Relaxed structures: P-3m1 Ag2F(01-11) on F-43m CdSe(110)

4 cells of Ag2F(01-11) on 3 of CdSe(110), with [2-1-10] along [001]; the film is strained by +3.4% and +2.9% in the plane and −3.6% along its normal. The learned potential PET-MAD placed the film on the substrate, for up to three pairs of terminations. DFT then relaxed up to 6 Å on each side of the interface, with the rest of the substrate held and the rest of the film rigid, and the same atoms of each slab alone.

The interface (40 Ag, 33 Cd, 20 F and 33 Se atoms), relaxed in r2SCAN+rVV10:
126
Lattice="0 6.1109 0 -12.9632 0 0 0 0 48" pbc="T T F"
Se -10.797 1.693 7.369
Se -6.476 1.693 7.369
Se -2.155 1.693 7.369
Cd -12.958 0.479 8.101
Cd -8.637 0.479 8.101
Cd -4.316 0.479 8.101
Cd -10.798 3.071 9.594
Cd -6.477 3.071 9.594
Cd -2.156 3.071 9.594
Se -12.96 4.598 9.763
Se -8.639 4.598 9.763
Se -4.318 4.598 9.763
Se -10.798 1.574 11.831
Se -6.477 1.574 11.831
Se -2.156 1.574 11.831
Cd -12.958 0.041 11.92
Cd -8.637 0.041 11.92
Cd -4.316 0.041 11.92
Cd -10.803 3.055 14.025
Cd -6.482 3.055 14.025
Cd -2.16 3.055 14.025
Se -8.642 4.583 14.025
Se -4.321 4.583 14.025
Se 0 4.583 14.025
Cd -8.642 0 16.186
Cd -4.321 0 16.186
Cd 0 0 16.186
Se -10.803 1.528 16.186
Se -6.482 1.528 16.186
Se -2.16 1.528 16.186
Cd -10.803 3.055 18.347
Cd -6.482 3.055 18.347
Cd -2.16 3.055 18.347
Se -8.642 4.583 18.347
Se -4.321 4.583 18.347
Se 0 4.583 18.347
Cd -8.642 0 20.507
Cd -4.321 0 20.507
Cd 0 0 20.507
Se -10.803 1.528 20.507
Se -6.482 1.528 20.507
Se -2.16 1.528 20.507
Cd -10.803 3.055 22.668
Cd -6.482 3.055 22.668
Cd -2.16 3.055 22.668
Se -8.642 4.583 22.668
Se -4.321 4.583 22.668
Se 0 4.583 22.668
Cd -8.628 0.1 24.752
Se -10.869 1.474 24.752
Se -6.421 1.518 24.8
Cd -0.099 6.08 24.846
Se -2.188 1.579 24.895
Cd -4.277 6.056 24.869
Cd -10.759 3.13 26.774
Se -8.618 4.615 26.837
Cd -6.476 3.086 26.914
Se -0.034 4.541 27.013
Se -4.328 4.61 27.094
Cd -2.209 3.025 27.15
Cd -12.75 0.195 28.917
Se -10.693 1.743 28.972
Cd -8.78 5.988 29.043
Se -6.789 1.683 29.111
Cd -4.747 0.097 29.197
Se -2.225 1.363 29.28
F -5.21 4.601 30.7
F -11.982 5.685 30.952
Ag -3.208 3.009 31.293
Ag -7.298 3.079 31.287
Ag -9.814 4.46 31.265
F -4.801 1.232 31.396
Ag -9.711 1.44 31.414
Ag -0.729 1.44 31.546
Ag -3.039 5.784 31.478
Ag -7.332 5.922 31.462
F -11.854 2.975 31.565
Ag -0.77 4.334 31.64
F -6.271 2.923 33.52
Ag -10.746 2.893 33.633
Ag -4.298 4.395 33.602
F -6.277 5.946 33.574
Ag -10.711 6.007 33.597
Ag -4.289 1.345 33.669
F -12.796 1.37 33.688
Ag -8.351 4.423 33.703
Ag -8.279 1.437 33.754
Ag -1.912 2.926 33.793
F -12.651 4.575 33.75
Ag -1.815 5.968 33.847
Ag -11.87 1.327 35.891
Ag -5.389 2.854 35.891
Ag -11.87 4.382 35.891
Ag -5.389 5.91 35.891
F -7.406 1.396 35.964
Ag -2.926 1.462 36.035
F -0.924 2.923 35.964
Ag -9.408 2.99 36.035
F -7.406 4.451 35.964
Ag -2.926 4.517 36.035
Ag -9.408 6.045 36.035
F -0.924 5.979 35.964
Ag -6.537 1.379 38.151
F -2.129 1.442 38.211
Ag -0.056 2.907 38.151
F -8.61 2.97 38.211
Ag -6.537 4.435 38.151
F -2.129 4.497 38.211
F -8.61 6.025 38.211
Ag -0.056 5.962 38.151
Ag -10.554 1.419 38.322
Ag -4.072 2.947 38.322
Ag -10.554 4.475 38.322
Ag -4.072 6.003 38.322
Ag -1.148 1.394 40.413
Ag -7.63 2.921 40.413
Ag -1.148 4.449 40.413
Ag -7.63 5.977 40.413
Ag -5.155 1.42 40.551
F -9.666 1.454 40.628
Ag -11.637 2.948 40.551
F -3.184 2.981 40.628
F -9.666 4.509 40.628
Ag -5.155 4.476 40.551
Ag -11.637 6.003 40.551
F -3.184 6.037 40.628

The strained slab of P-3m1 Ag2F(01-11) alone (40 Ag and 20 F atoms), relaxed in r2SCAN+rVV10:
60
Lattice="0 6.1109 0 -12.9632 0 0 0 0 22.4" pbc="T T F"
F -5.189 1.219 6.576
Ag -9.681 1.449 6.612
Ag -3.187 2.85 6.612
F -11.692 3.014 6.575
F -5.19 4.274 6.576
Ag -9.679 4.502 6.612
Ag -3.186 5.906 6.612
F -11.69 6.069 6.574
Ag -0.729 4.418 6.749
Ag -0.729 1.363 6.75
Ag -7.222 2.972 6.758
Ag -7.225 6.033 6.76
Ag -4.293 1.326 8.846
Ag -10.779 2.947 8.845
Ag -4.292 4.382 8.845
Ag -10.778 5.998 8.844
F -12.751 1.443 8.973
Ag -8.332 1.421 9.005
F -6.268 2.833 8.969
Ag -1.838 2.911 9
F -12.755 4.496 8.973
Ag -8.328 4.475 9.003
F -6.268 5.887 8.969
Ag -1.838 5.968 9.001
Ag -11.911 1.321 11.136
Ag -5.429 2.849 11.136
Ag -11.911 4.376 11.136
Ag -5.429 5.904 11.136
F -7.446 1.39 11.209
F -0.964 2.917 11.209
F -7.446 4.445 11.209
F -0.964 5.973 11.209
Ag -2.966 1.456 11.28
Ag -9.448 2.984 11.28
Ag -2.966 4.511 11.28
Ag -9.448 6.039 11.28
Ag -6.577 1.373 13.396
Ag -0.096 2.901 13.396
Ag -6.577 4.429 13.396
Ag -0.096 5.956 13.396
F -2.169 1.436 13.456
F -8.65 2.964 13.456
F -2.169 4.491 13.456
F -8.65 6.019 13.456
Ag -10.594 1.414 13.567
Ag -4.112 2.941 13.567
Ag -10.594 4.469 13.567
Ag -4.112 5.997 13.567
Ag -1.188 1.388 15.658
Ag -7.67 2.916 15.658
Ag -1.188 4.443 15.658
Ag -7.67 5.971 15.658
Ag -5.195 1.414 15.796
Ag -11.677 2.942 15.796
Ag -5.195 4.47 15.796
Ag -11.677 5.997 15.796
F -9.706 1.448 15.872
F -3.224 2.975 15.872
F -9.706 4.503 15.872
F -3.224 6.031 15.872
